Relaxed surfaces of O4Bi2SeCu2TePb2 (P4/nmm)

Miller indices refer to the conventional cell with roughly a = 4.0 Å, c = 28.5 Å. A slab's termination, or an adsorbate's site, needn't be the most stable one. Unless it was free, the lattice is the bulk crystal's, which may come from another functional.

A (001) slab (4 Bi, 4 Cu, 8 O, 4 Pb, 2 Se and 2 Te atoms), relaxed in r2SCAN+rVV10 with the first 16 atoms held:
24
Lattice="3.9661 0 0 0 3.9661 0 0 0 40.302" pbc="T T F"
Pb 0.992 0.992 12.235
O 2.975 0.992 13.422
O 0.992 2.975 13.422
Bi 2.975 2.975 14.655
Te 0.992 0.992 16.529
Cu 2.975 0.992 18.274
Cu 0.992 2.975 18.274
Se 2.975 2.975 19.78
Bi 0.992 0.992 21.426
O 2.975 0.992 22.654
O 0.992 2.975 22.654
Bi 2.975 2.975 23.881
Se 0.992 0.992 25.527
Cu 2.975 0.992 27.033
Cu 0.992 2.975 27.033
Te 2.975 2.975 28.778
Pb 0.992 0.992 7.187
O 2.975 0.992 8.382
O 0.992 2.975 8.382
Pb 2.975 2.975 9.574
Bi 0.992 0.992 30.644
O 2.975 0.992 31.884
O 0.992 2.975 31.884
Pb 2.975 2.975 33.072
